Relaxed point defects in ZnTa2O6 (Pbcn)

Each is one defect in a periodic cell, named by the atoms that it adds and removes. Nearby atoms may have rearranged, and its site needn't be the most stable one. Unless it was free, the lattice is the bulk crystal's, which may come from another functional.

Ta in place of one O atom (O95Ta33Zn16, charge +4, atomic moments summing to 0.7 μB), loosely relaxed in r2SCAN:
144
Lattice="0 -11.4667 0 0 -5.7333 10.0692 -14.1808 0 0" pbc="T T T"
O -1.39 -9.15 0.333
O -5.73 -6.33 0.347
O -1.393 -3.382 0.285
O -5.751 -0.617 0.313
O -5.997 -9.264 0.409
O -1.097 -6.333 0.435
O -10.722 -3.596 0.436
O -5.97 -3.532 0.421
O -10.526 -0.733 0.403
O -1.163 -0.614 0.403
O -10.792 -9.364 0.527
O -10.6 -6.512 0.515
Zn -0.005 -10.589 1.139
Ta -2.302 -7.504 1.099
Zn -0.071 -4.577 1.135
Ta -9.266 -10.526 1.245
Ta -4.897 -10.494 1.154
Ta -4.816 -4.699 1.19
Zn -7.089 -1.969 1.249
Ta -2.317 -1.794 1.171
Ta -11.814 -7.784 1.304
Zn -7.096 -7.659 1.252
Ta -9.381 -4.727 1.332
Ta -11.908 -1.842 1.282
O -3.537 -9.288 2.038
O -13.086 -12.153 2.069
O -3.635 -12.124 2.11
O -8.215 -9.317 2.09
O -3.617 -6.421 2.069
O -8.242 -3.553 2.111
O -3.495 -3.517 2.064
O -8.402 -12.095 2.16
O -8.47 -6.361 2.18
O -12.808 -3.476 2.17
O -13.266 -7.222 2.404
O -10.532 -10.916 2.816
O -1.454 -7.955 2.83
O -5.736 -5.134 2.849
O -1.131 -4.879 2.815
O -1.396 -2.171 2.83
O -5.742 -10.878 2.863
O -5.972 -7.925 2.935
O -10.606 -5.081 2.949
O -10.701 -2.185 2.938
O -5.983 -2.227 2.933
O -1.088 -10.523 2.96
O -10.643 -8.05 3.023
Ta -13.971 -8.914 3.454
Ta -4.873 -12.507 3.724
Ta -2.607 -9.606 3.689
Ta -4.855 -6.716 3.692
Ta -2.321 -3.777 3.718
Ta -9.323 -12.53 3.816
Zn -14.177 -12.431 3.752
Zn -7.085 -9.547 3.772
Zn -0.092 -6.154 3.778
Ta -11.859 -3.825 3.821
Zn -7.084 -3.828 3.771
Ta -11.393 -9.694 3.939
Ta -9.312 -6.733 3.866
O -13.084 -10.52 4.393
O -8.212 -13.697 4.627
O -3.46 -13.603 4.593
O -3.654 -10.827 4.648
O -8.196 -7.943 4.62
O -3.469 -7.949 4.557
O -3.602 -5.008 4.57
O -12.798 -13.672 4.684
O -8.482 -10.87 4.68
O -8.442 -5.139 4.687
O -13.023 -4.972 4.653
O -12.783 -8.035 4.786
O -1.244 -9.13 5.164
O -10.6 -12.1 5.396
O -5.76 -12.066 5.387
O -1.089 -12.083 5.436
O -5.957 -9.281 5.445
O -1.136 -6.352 5.425
O -5.704 -6.326 5.366
O -5.941 -3.526 5.435
O -1.358 -3.41 5.355
O -10.563 -6.445 5.47
O -10.69 -3.535 5.475
O -10.628 -9.267 5.658
Ta -2.242 -13.262 6.246
Ta -2.257 -7.558 6.214
Ta -4.791 -4.692 6.217
Zn -7.069 -13.437 6.286
Ta -11.896 -13.283 6.342
Zn -14.174 -10.521 6.325
Ta -4.873 -10.464 6.288
Zn -7.062 -7.651 6.283
Zn -0.009 -4.727 6.342
Ta -9.261 -10.517 6.425
Ta -11.884 -7.553 6.423
Ta -9.355 -4.713 6.352
O -3.421 -9.314 7.031
O -8.21 -15.014 7.128
O -3.447 -15.019 7.101
O -3.641 -12.164 7.119
O -13.036 -12.089 7.108
O -13.054 -6.365 7.14
O -3.6 -6.446 7.073
O -12.831 -14.902 7.199
O -8.446 -12.133 7.237
O -8.16 -9.29 7.158
O -12.819 -9.21 7.23
O -8.456 -6.351 7.178
O -1.343 -8.014 7.823
O -1.348 -13.715 7.889
O -5.763 -10.865 7.927
O -5.936 -7.954 7.943
O -5.708 -5.136 7.863
O -5.98 -13.678 7.978
O -10.746 -13.632 8.016
O -10.541 -10.789 8.011
O -1.122 -10.797 7.991
O -10.732 -7.91 8.035
O -1.138 -5.069 7.977
O -10.546 -5.031 7.984
Ta -2.283 -15.353 8.744
Ta -2.298 -9.616 8.717
Ta -4.827 -6.747 8.711
Ta -11.923 -15.387 8.811
Zn -7.07 -15.283 8.777
Ta -4.855 -12.488 8.753
Zn -14.162 -12.414 8.819
Zn -7.091 -9.542 8.847
Ta -9.335 -6.799 8.838
Zn -0.02 -6.714 8.787
Ta -9.372 -12.518 8.903
Ta -11.913 -9.666 8.875
O -13.044 -16.581 9.598
O -3.642 -16.475 9.629
O -3.468 -13.6 9.602
O -3.625 -10.746 9.626
O -8.208 -7.969 9.641
O -3.472 -7.87 9.585
O -8.409 -16.629 9.665
O -8.271 -13.73 9.678
O -13.02 -10.859 9.724
O -12.835 -8.04 9.73
O -12.832 -13.813 9.791
O -8.482 -10.918 9.751

Ta in place of one O atom (O95Ta33Zn16, charge +6, atomic moments summing to 0.8 μB), relaxed in r2SCAN:
144
Lattice="0 -11.4667 0 0 -5.7333 10.0692 -14.1808 0 0" pbc="T T T"
O -1.419 -3.381 0.306
O -10.663 -9.346 0.396
O -5.994 -9.231 0.421
O -1.369 -9.149 0.391
O -10.572 -6.448 0.425
O -5.713 -6.329 0.374
O -10.712 -3.553 0.401
O -5.965 -3.521 0.41
O -10.517 -0.697 0.399
O -5.78 -0.58 0.35
O -1.186 -0.641 0.38
O -1.005 -6.335 0.498
Zn -0.097 -10.623 1.089
Ta -11.587 -7.897 1.088
Ta -2.247 -7.484 1.144
Zn -0.064 -4.521 1.144
Ta -4.904 -10.465 1.166
Ta -4.821 -4.687 1.186
Zn -7.076 -1.989 1.24
Ta -2.356 -1.788 1.179
Ta -9.182 -10.598 1.274
Zn -7.099 -7.635 1.257
Ta -9.367 -4.687 1.29
Ta -11.924 -1.789 1.282
O -13.104 -12.086 2.071
O -3.641 -12.091 2.128
O -8.219 -9.288 2.071
O -3.513 -9.227 2.065
O -3.566 -6.414 2.11
O -8.477 -6.335 2.144
O -8.232 -3.532 2.096
O -3.514 -3.493 2.075
O -12.814 -3.428 2.142
O -8.374 -12.107 2.178
O -12.866 -9.018 2.212
O -10.532 -10.807 2.834
O -1.143 -4.857 2.824
O -1.415 -2.162 2.831
O -5.727 -10.843 2.887
O -1.217 -7.848 2.875
O -5.738 -5.119 2.851
O -10.597 -5.037 2.899
O -5.987 -2.214 2.936
O -10.717 -2.142 2.92
O -1.142 -10.525 2.99
O -10.745 -7.892 2.969
O -5.966 -7.906 2.95
Ta -4.882 -12.498 3.731
Ta -2.702 -9.579 3.733
Ta -4.868 -6.676 3.698
Ta -2.345 -3.758 3.726
Ta -9.339 -12.539 3.841
Zn -0.003 -12.53 3.762
Zn -7.083 -9.524 3.773
Ta -14.119 -9.134 3.773
Ta -9.303 -6.685 3.839
Zn -0.336 -6.234 3.849
Ta -11.898 -3.866 3.795
Zn -7.078 -3.801 3.761
Ta -11.492 -9.578 3.877
O -13.025 -10.646 4.508
O -13.077 -5.084 4.493
O -8.232 -13.713 4.632
O -3.464 -13.585 4.609
O -8.217 -7.925 4.585
O -3.445 -7.924 4.56
O -3.61 -4.99 4.596
O -12.81 -13.714 4.67
O -8.469 -10.876 4.656
O -3.657 -10.83 4.678
O -12.855 -7.946 4.732
O -8.438 -5.117 4.667
O -1.291 -9.135 5.268
O -10.575 -12.133 5.41
O -5.762 -12.051 5.397
O -10.583 -6.436 5.439
O -5.7 -6.315 5.385
O -10.728 -3.568 5.45
O -5.947 -3.51 5.439
O -1.364 -3.396 5.359
O -1.08 -12.077 5.457
O -10.631 -9.259 5.529
O -5.957 -9.271 5.459
O -1.202 -6.329 5.557
Ta -4.806 -4.667 6.244
Zn -7.049 -13.424 6.283
Ta -11.877 -13.293 6.31
Ta -2.243 -13.252 6.266
Ta -4.905 -10.466 6.326
Zn -7.066 -7.637 6.269
Ta -2.333 -7.546 6.315
Ta -9.341 -4.692 6.334
Zn -0.07 -4.718 6.316
Ta -9.264 -10.478 6.376
Ta -11.897 -7.501 6.419
Zn -14.129 -10.62 6.451
O -8.224 -14.98 7.122
O -3.447 -15.008 7.133
O -12.866 -14.927 7.134
O -13.009 -12.137 7.147
O -3.64 -12.148 7.14
O -8.178 -9.254 7.126
O -3.444 -9.297 7.057
O -3.636 -6.412 7.133
O -13.051 -6.31 7.14
O -8.412 -12.089 7.178
O -12.809 -9.181 7.187
O -8.46 -6.329 7.157
O -1.346 -13.707 7.909
O -1.36 -8.008 7.873
O -5.731 -5.113 7.886
O -10.551 -5.048 7.95
O -10.731 -13.653 7.977
O -5.956 -13.672 7.984
O -5.773 -10.869 7.961
O -10.536 -10.758 7.957
O -1.13 -10.81 8.039
O -10.732 -7.882 7.988
O -5.961 -7.937 7.955
O -1.134 -5.046 8.025
Ta -11.946 -15.41 8.698
Ta -2.309 -9.618 8.745
Ta -4.875 -6.73 8.749
Ta -2.283 -15.329 8.772
Zn -7.072 -15.245 8.779
Ta -9.328 -12.482 8.82
Ta -4.837 -12.491 8.779
Zn -14.154 -12.411 8.842
Zn -7.104 -9.529 8.831
Ta -9.328 -6.781 8.822
Zn -0.025 -6.713 8.788
Ta -11.897 -9.634 8.861
O -13.026 -16.535 9.621
O -8.247 -13.673 9.644
O -3.413 -13.557 9.649
O -3.622 -10.752 9.649
O -8.216 -7.956 9.632
O -3.51 -7.866 9.603
O -8.386 -16.623 9.652
O -3.648 -16.448 9.662
O -12.798 -13.77 9.733
O -8.468 -10.889 9.707
O -13.01 -10.81 9.713
O -12.822 -7.998 9.71

Ta in place of one O atom (O95Ta33Zn16, charge -2, atomic moments summing to 0.7 μB), loosely relaxed in r2SCAN:
144
Lattice="0 -11.4667 0 0 -5.7333 10.0692 -14.1808 0 0" pbc="T T T"
O -10.587 -0.699 0.291
O -5.696 -0.618 0.342
O -10.768 -9.333 0.43
O -5.946 -9.271 0.439
O -1.371 -9.204 0.355
O -10.567 -6.445 0.436
O -1.13 -6.403 0.43
O -5.735 -6.345 0.365
O -10.703 -3.543 0.446
O -5.959 -3.547 0.399
O -1.35 -3.48 0.357
O -1.129 -0.675 0.437
Ta -4.79 -10.464 1.166
Zn -0.014 -10.535 1.241
Ta -2.269 -7.581 1.21
Ta -4.841 -4.722 1.213
Zn -7.093 -1.954 1.226
Ta -2.256 -1.871 1.212
Zn -7.176 -7.742 1.286
Ta -11.921 -7.602 1.26
Zn -14.132 -4.77 1.254
Ta -9.364 -4.713 1.264
Ta -9.498 -10.64 1.357
Ta -11.852 -1.783 1.354
O -8.447 -12.222 2.033
O -3.59 -12.2 2.089
O -13.054 -12.099 2.107
O -8.205 -9.354 2.138
O -3.46 -9.327 2.089
O -12.907 -9.199 2.116
O -3.62 -6.452 2.094
O -13.046 -6.406 2.062
O -8.462 -6.343 2.144
O -8.192 -3.584 2.054
O -3.457 -3.596 2.09
O -12.827 -3.439 2.16
O -5.664 -10.922 2.835
O -1.365 -7.998 2.868
O -10.756 -7.857 2.948
O -5.95 -7.93 2.947
O -5.724 -5.138 2.875
O -1.127 -5.067 2.93
O -10.555 -5.011 2.935
O -1.354 -2.284 2.876
O -5.905 -2.237 2.915
O -1.13 -10.8 2.961
O -10.751 -2.184 2.988
Ta -4.794 -12.524 3.72
Zn -6.795 -9.6 3.748
Ta -2.265 -9.614 3.735
Ta -4.822 -6.73 3.737
Ta -2.265 -3.898 3.735
Zn -0.004 -12.432 3.792
Ta -9.427 -12.306 3.754
Ta -9.531 -9.505 3.805
Ta -9.39 -6.632 3.8
Zn -0.006 -6.626 3.76
Ta -11.919 -3.854 3.809
Zn -7.182 -3.672 3.803
Ta -12.191 -9.549 3.87
O -3.446 -13.65 4.608
O -8.193 -13.566 4.56
O -3.604 -10.76 4.61
O -8.23 -7.892 4.605
O -3.455 -7.878 4.607
O -13.067 -5.046 4.589
O -3.626 -5.026 4.61
O -12.853 -13.755 4.699
O -13.062 -10.941 4.688
O -8.156 -10.908 4.677
O -12.908 -7.901 4.721
O -8.431 -5.091 4.68
O -5.671 -12.079 5.379
O -1.352 -9.199 5.391
O -10.583 -6.395 5.448
O -5.728 -6.335 5.393
O -1.359 -3.479 5.393
O -1.157 -12.141 5.48
O -10.835 -9.202 5.526
O -5.885 -9.248 5.485
O -1.145 -6.38 5.471
O -10.739 -3.582 5.464
O -5.956 -3.528 5.467
O -10.514 -12.271 5.583
Zn -7.159 -13.347 6.234
Ta -11.925 -13.326 6.35
Ta -2.271 -13.335 6.26
Zn -14.161 -10.548 6.337
Ta -9.413 -10.505 6.283
Ta -4.793 -10.479 6.263
Zn -7.141 -7.712 6.294
Ta -2.252 -7.585 6.252
Zn -14.15 -4.794 6.306
Ta -9.363 -4.679 6.33
Ta -4.842 -4.717 6.251
Ta -11.894 -7.545 6.375
O -3.466 -15.061 7.129
O -8.22 -14.979 7.116
O -3.624 -12.202 7.142
O -8.236 -9.294 7.066
O -3.447 -9.332 7.133
O -3.62 -6.464 7.123
O -8.446 -6.317 7.131
O -12.832 -14.944 7.211
O -13.064 -12.149 7.163
O -8.417 -12.096 7.227
O -12.854 -9.161 7.23
O -13.069 -6.373 7.151
O -1.36 -13.749 7.912
O -5.722 -10.888 7.907
O -1.36 -8.012 7.914
O -5.721 -5.153 7.91
O -10.553 -5.016 7.946
O -10.734 -13.652 8.008
O -5.973 -13.687 7.981
O -10.579 -10.76 8.038
O -1.135 -10.816 7.992
O -5.958 -7.953 7.965
O -10.725 -7.854 7.976
O -1.135 -5.082 7.986
Ta -4.82 -6.78 8.745
Ta -2.256 -15.358 8.757
Zn -7.147 -15.273 8.833
Ta -9.371 -12.485 8.823
Ta -4.85 -12.512 8.777
Zn -14.157 -12.403 8.831
Zn -7.148 -9.569 8.753
Ta -2.268 -9.634 8.777
Zn -14.141 -6.701 8.838
Ta -9.274 -6.71 8.836
Ta -11.896 -15.377 8.861
Ta -11.903 -9.577 8.865
O -8.381 -16.638 9.648
O -13.07 -16.537 9.635
O -3.609 -16.507 9.628
O -8.237 -13.657 9.65
O -3.472 -13.633 9.649
O -13.047 -10.776 9.638
O -8.205 -7.981 9.585
O -3.456 -7.904 9.642
O -12.848 -13.743 9.697
O -8.448 -10.878 9.705
O -3.622 -10.764 9.652
O -12.809 -7.983 9.762

Ta in place of one Zn atom (O96Ta33Zn15, charge +3), loosely relaxed in r2SCAN:
144
Lattice="0 -11.4667 0 0 -5.7333 10.0692 -14.1808 0 0" pbc="T T T"
O -10.744 -9.29 0.436
O -5.963 -9.253 0.442
O -1.273 -9.275 0.399
O -10.581 -6.402 0.407
O -1.128 -6.422 0.445
O -5.711 -6.319 0.38
O -10.737 -3.532 0.434
O -5.964 -3.509 0.439
O -1.351 -3.435 0.355
O -10.582 -0.702 0.417
O -5.721 -0.581 0.368
O -1.083 -0.604 0.506
Ta -4.829 -10.434 1.22
Ta -4.829 -4.685 1.217
Ta -2.298 -1.875 1.241
Ta -14.179 -10.51 1.263
Ta -9.356 -10.431 1.306
Zn -7.094 -7.642 1.267
Ta -11.873 -7.527 1.271
Ta -2.313 -7.533 1.255
Zn -0.002 -4.788 1.264
Ta -9.359 -4.686 1.312
Ta -11.884 -1.879 1.284
Zn -7.095 -1.899 1.268
O -13.098 -12.065 2.014
O -3.603 -12.173 2.112
O -12.914 -9.272 2.129
O -8.223 -9.252 2.089
O -3.443 -9.294 2.094
O -13.057 -6.419 2.086
O -3.605 -6.407 2.122
O -8.223 -3.509 2.092
O -3.447 -3.535 2.093
O -8.468 -12.044 2.162
O -8.479 -6.316 2.151
O -12.834 -3.43 2.174
O -5.714 -10.858 2.885
O -10.589 -10.735 2.928
O -1.1 -10.739 2.884
O -1.351 -8.006 2.872
O -10.755 -7.912 2.925
O -5.72 -5.126 2.88
O -10.572 -5.014 2.925
O -1.352 -2.247 2.882
O -10.738 -2.125 2.936
O -5.961 -7.92 2.952
O -1.129 -5.049 2.957
O -5.959 -2.192 2.953
Ta -4.826 -12.482 3.746
Ta -4.844 -6.735 3.744
Ta -9.353 -12.482 3.825
Ta -2.328 -9.571 3.783
Zn -7.087 -9.536 3.779
Ta -9.373 -6.759 3.812
Zn -0.008 -6.668 3.78
Ta -11.91 -3.896 3.829
Ta -2.271 -3.882 3.76
Zn -7.091 -3.797 3.773
Zn -14.174 -12.49 3.854
Ta -11.875 -9.617 3.888
O -8.22 -13.664 4.603
O -3.457 -13.611 4.631
O -13.065 -10.814 4.568
O -3.622 -10.742 4.624
O -8.232 -7.932 4.597
O -3.45 -7.91 4.588
O -13.056 -5.069 4.608
O -3.625 -5.021 4.625
O -12.821 -13.734 4.687
O -8.463 -10.86 4.674
O -12.821 -8.007 4.674
O -8.457 -5.141 4.661
O -5.726 -12.062 5.405
O -1.36 -9.186 5.386
O -10.564 -6.442 5.444
O -5.735 -6.336 5.403
O -1.352 -3.444 5.404
O -10.556 -12.17 5.461
O -1.145 -12.09 5.465
O -10.727 -9.322 5.466
O -5.965 -9.265 5.479
O -1.134 -6.39 5.484
O -10.725 -3.572 5.459
O -5.971 -3.533 5.47
Zn -7.08 -13.399 6.301
Ta -11.906 -13.294 6.33
Ta -2.268 -13.285 6.256
Zn -14.175 -10.51 6.305
Ta -9.342 -10.451 6.346
Ta -4.841 -10.447 6.28
Zn -7.107 -7.665 6.302
Ta -11.919 -7.551 6.34
Ta -2.281 -7.564 6.264
Zn -0.009 -4.781 6.296
Ta -9.346 -4.71 6.317
Ta -4.844 -4.719 6.251
O -3.458 -15.057 7.131
O -8.223 -14.995 7.119
O -13.052 -12.119 7.109
O -8.217 -9.264 7.129
O -3.463 -9.31 7.137
O -13.042 -6.359 7.137
O -3.631 -6.441 7.136
O -12.825 -14.913 7.21
O -3.623 -12.179 7.154
O -8.454 -12.066 7.196
O -12.832 -9.173 7.195
O -8.462 -6.323 7.194
O -1.366 -13.744 7.924
O -5.729 -10.878 7.936
O -1.367 -8.006 7.907
O -5.722 -5.13 7.924
O -5.955 -13.668 8.005
O -10.737 -13.639 8.011
O -10.561 -10.752 7.972
O -1.129 -10.805 7.993
O -10.728 -7.873 7.966
O -5.965 -7.933 7.996
O -1.121 -5.081 8.026
O -10.565 -5.003 7.973
Ta -2.309 -15.354 8.715
Zn -0.023 -6.761 8.743
Ta -11.857 -15.295 8.811
Zn -7.099 -15.268 8.82
Ta -4.816 -12.493 8.789
Zn -0.001 -12.398 8.815
Ta -11.914 -9.616 8.839
Ta -2.277 -9.63 8.769
Zn -7.094 -9.528 8.826
Ta -4.832 -6.75 8.775
Ta -9.343 -12.465 8.856
Ta -9.359 -6.747 8.853
O -8.227 -13.651 9.649
O -13.057 -10.78 9.64
O -8.227 -7.922 9.646
O -8.471 -16.587 9.712
O -13.086 -16.46 9.713
O -3.598 -16.472 9.668
O -12.833 -13.73 9.724
O -3.431 -13.647 9.672
O -8.464 -10.856 9.717
O -3.615 -10.75 9.672
O -12.832 -7.978 9.713
O -3.447 -7.864 9.66

Ta in place of one Zn atom (O96Ta33Zn15, charge +2, atomic moments summing to 0.8 μB), loosely relaxed in r2SCAN:
144
Lattice="0 -11.4667 0 0 -5.7333 10.0692 -14.1808 0 0" pbc="T T T"
O -10.721 -9.285 0.433
O -5.964 -9.253 0.441
O -1.313 -9.223 0.422
O -10.569 -6.404 0.4
O -1.129 -6.402 0.445
O -5.719 -6.318 0.38
O -10.731 -3.542 0.428
O -5.967 -3.513 0.441
O -1.358 -3.442 0.359
O -10.571 -0.708 0.415
O -5.725 -0.585 0.37
O -1.09 -0.634 0.498
Ta -4.827 -10.432 1.226
Ta -2.304 -7.53 1.249
Ta -4.833 -4.691 1.224
Ta -2.304 -1.876 1.238
Ta 0.001 -10.54 1.265
Ta -9.36 -10.431 1.301
Zn -7.094 -7.647 1.266
Ta -11.881 -7.529 1.278
Zn -0.002 -4.783 1.264
Ta -9.354 -4.691 1.304
Ta -11.881 -1.878 1.289
Zn -7.095 -1.9 1.267
O -13.096 -12.103 2.029
O -3.615 -12.177 2.114
O -8.223 -9.254 2.089
O -3.464 -9.289 2.099
O -12.875 -9.221 2.104
O -13.056 -6.403 2.085
O -3.617 -6.408 2.127
O -8.471 -6.318 2.149
O -8.22 -3.514 2.089
O -3.454 -3.543 2.099
O -8.465 -12.05 2.161
O -12.826 -3.441 2.17
O -5.721 -10.861 2.888
O -1.143 -10.756 2.901
O -10.59 -10.745 2.923
O -1.363 -7.995 2.883
O -10.744 -7.9 2.925
O -5.726 -5.123 2.887
O -10.566 -5.016 2.924
O -1.359 -2.25 2.888
O -10.726 -2.14 2.941
O -5.966 -7.917 2.957
O -1.129 -5.046 2.96
O -5.961 -2.191 2.958
Ta -4.84 -6.736 3.749
Ta -9.354 -12.483 3.823
Ta -4.827 -12.481 3.751
Zn -0.002 -12.483 3.848
Ta -11.902 -9.624 3.848
Ta -2.321 -9.574 3.778
Zn -7.088 -9.537 3.777
Ta -9.367 -6.757 3.81
Zn -0.007 -6.664 3.779
Ta -11.907 -3.895 3.827
Ta -2.271 -3.879 3.761
Zn -7.091 -3.795 3.778
O -8.219 -13.663 4.604
O -3.463 -13.613 4.637
O -13.08 -10.809 4.569
O -3.628 -10.743 4.633
O -8.228 -7.932 4.597
O -3.459 -7.899 4.605
O -13.054 -5.069 4.604
O -3.625 -5.017 4.629
O -12.821 -13.736 4.682
O -8.463 -10.858 4.67
O -12.827 -8.007 4.666
O -8.454 -5.139 4.662
O -5.731 -12.059 5.409
O -10.736 -9.322 5.445
O -1.363 -9.185 5.402
O -10.561 -6.443 5.441
O -5.733 -6.327 5.409
O -1.354 -3.448 5.408
O -10.558 -12.169 5.457
O -1.146 -12.106 5.476
O -5.967 -9.261 5.48
O -1.131 -6.385 5.488
O -10.718 -3.573 5.454
O -5.965 -3.529 5.477
Zn -7.085 -13.394 6.301
Ta -11.911 -13.298 6.33
Ta -2.271 -13.296 6.27
Zn -0.003 -10.511 6.303
Ta -9.354 -10.444 6.336
Ta -4.839 -10.442 6.276
Zn -7.104 -7.661 6.3
Ta -11.917 -7.562 6.327
Ta -2.275 -7.564 6.265
Zn 0 -4.778 6.299
Ta -9.346 -4.709 6.32
Ta -4.832 -4.711 6.26
O -8.219 -14.994 7.119
O -13.055 -12.12 7.108
O -8.222 -9.262 7.121
O -3.467 -9.309 7.143
O -13.041 -6.372 7.125
O -3.628 -6.439 7.141
O -3.45 -15.056 7.15
O -12.823 -14.917 7.194
O -3.626 -12.178 7.156
O -8.455 -12.057 7.189
O -12.83 -9.179 7.19
O -8.457 -6.324 7.19
O -1.36 -13.742 7.931
O -5.73 -10.873 7.934
O -1.366 -8.003 7.914
O -5.722 -5.126 7.927
O -5.958 -13.665 8.002
O -10.727 -13.63 7.991
O -1.132 -10.802 7.995
O -10.562 -10.748 7.967
O -10.723 -7.877 7.959
O -5.968 -7.93 7.995
O -1.108 -5.076 8.031
O -10.558 -5.007 7.964
Ta -2.285 -15.357 8.752
Ta -11.864 -15.304 8.819
Zn -7.098 -15.269 8.821
Ta -9.346 -12.468 8.849
Ta -4.821 -12.489 8.789
Zn 0.001 -12.399 8.817
Ta -11.916 -9.612 8.838
Ta -2.278 -9.628 8.772
Zn -7.095 -9.527 8.82
Ta -9.36 -6.747 8.848
Ta -4.833 -6.749 8.777
Zn -0.007 -6.748 8.752
O -8.221 -13.649 9.642
O -13.057 -10.78 9.637
O -8.226 -7.923 9.64
O -8.464 -16.592 9.709
O -13.043 -16.48 9.7
O -3.599 -16.48 9.675
O -12.821 -13.723 9.713
O -3.443 -13.634 9.673
O -8.457 -10.855 9.711
O -3.62 -10.75 9.674
O -12.827 -7.982 9.708
O -3.459 -7.873 9.656
